Relaxed structures: P4/nmm Ta2Se(001) on Im-3m Fe(110)

3 cells of Ta2Se(001) on 6 of Fe(110), with [110] along [1-1-1]; the film is strained by +3.9% and −2.1% in the plane and −0.1% along its normal. The learned potential PET-MAD placed the film on the substrate, for up to three pairs of terminations. DFT then relaxed up to 6 Å on each side of the interface, with the rest of the substrate held and the rest of the film rigid, and the same atoms of each slab alone.

The interface (36 Fe, 12 Se and 24 Ta atoms), relaxed in r2SCAN+rVV10:
72
Lattice="4.9449 0 0 -2.4725 6.9932 0 0 0 43.2" pbc="T T F"
Fe 0.824 1.165 7.067
Fe 3.297 1.165 7.067
Fe 0 3.497 7.067
Fe 2.473 3.497 7.067
Fe -0.824 5.828 7.067
Fe 1.648 5.828 7.067
Fe 0 0 9.086
Fe 2.472 0 9.086
Fe -0.824 2.331 9.086
Fe 1.648 2.331 9.086
Fe -1.648 4.662 9.086
Fe 0.824 4.662 9.086
Fe 0.824 1.165 11.104
Fe 3.297 1.165 11.104
Fe 0 3.497 11.104
Fe 2.473 3.497 11.104
Fe -0.824 5.828 11.104
Fe 1.648 5.828 11.104
Fe -0.822 2.336 13.114
Fe 1.65 2.336 13.113
Fe 0.823 4.662 13.123
Fe 3.295 4.662 13.12
Fe -0.003 6.989 13.111
Fe 2.469 6.99 13.112
Fe 0.821 1.166 15.104
Fe 3.298 1.169 15.104
Fe -0.003 3.504 15.142
Fe 2.469 3.502 15.141
Fe -0.825 5.822 15.135
Fe 1.648 5.82 15.136
Fe 2.517 0.047 17.084
Fe 1.589 2.283 17.101
Fe 4.072 2.346 17.137
Fe -2.44 6.972 17.119
Fe -1.64 4.668 17.205
Fe 0.832 4.663 17.22
Se 2.146 3.474 19.121
Se -0.41 5.854 19.124
Se -0.356 1.161 19.205
Ta -0.341 3.514 20.218
Ta 2.079 5.809 20.226
Ta 2.115 1.167 20.273
Ta -0.364 1.166 21.942
Ta 2.113 3.502 21.921
Ta -0.371 5.821 21.922
Ta 2.107 1.165 23.433
Ta -0.366 3.496 23.433
Ta 2.107 5.827 23.433
Ta -0.367 1.166 25.049
Ta 2.105 3.497 25.049
Ta -0.367 5.828 25.049
Se 2.105 1.164 26.258
Se -0.368 3.495 26.258
Se 2.105 5.826 26.258
Se -0.366 1.165 29.05
Se 2.106 3.496 29.05
Se -0.366 5.827 29.05
Ta 2.106 1.166 30.259
Ta -0.366 3.497 30.259
Ta 2.106 5.828 30.259
Ta -0.365 1.165 31.876
Ta 2.107 3.496 31.876
Ta -0.365 5.827 31.876
Ta 2.109 1.166 33.392
Ta -0.364 3.497 33.392
Ta 2.109 5.828 33.392
Ta -0.372 1.164 34.983
Ta 2.101 3.495 34.983
Ta -0.372 5.826 34.983
Se 2.102 1.166 36.186
Se -0.37 3.497 36.186
Se 2.102 5.828 36.186

The strained slab of P4/nmm Ta2Se(001) alone (12 Se and 24 Ta atoms), relaxed in r2SCAN+rVV10:
36
Lattice="4.9449 0 0 -2.4725 6.9932 0 0 0 30.24" pbc="T T F"
Se -0.367 1.17 6.578
Se 2.106 3.501 6.578
Se -0.367 5.832 6.578
Ta 2.105 1.17 7.788
Ta -0.368 3.501 7.788
Ta 2.105 5.832 7.788
Ta -0.366 1.169 9.394
Ta 2.106 3.5 9.394
Ta -0.367 5.831 9.394
Ta 2.106 1.169 10.9
Ta -0.366 3.5 10.9
Ta 2.106 5.831 10.9
Ta -0.368 1.17 12.517
Ta 2.104 3.501 12.517
Ta -0.368 5.832 12.517
Se 2.104 1.167 13.725
Se -0.368 3.498 13.725
Se 2.104 5.829 13.725
Se -0.367 1.169 16.518
Se 2.106 3.5 16.518
Se -0.367 5.831 16.518
Ta 2.106 1.169 17.727
Ta -0.367 3.501 17.727
Ta 2.106 5.832 17.727
Ta -0.366 1.169 19.344
Ta 2.107 3.5 19.344
Ta -0.366 5.831 19.344
Ta 2.108 1.169 20.86
Ta -0.364 3.5 20.86
Ta 2.108 5.831 20.86
Ta -0.372 1.168 22.45
Ta 2.1 3.499 22.45
Ta -0.372 5.83 22.45
Se 2.102 1.169 23.653
Se -0.371 3.501 23.653
Se 2.102 5.832 23.653
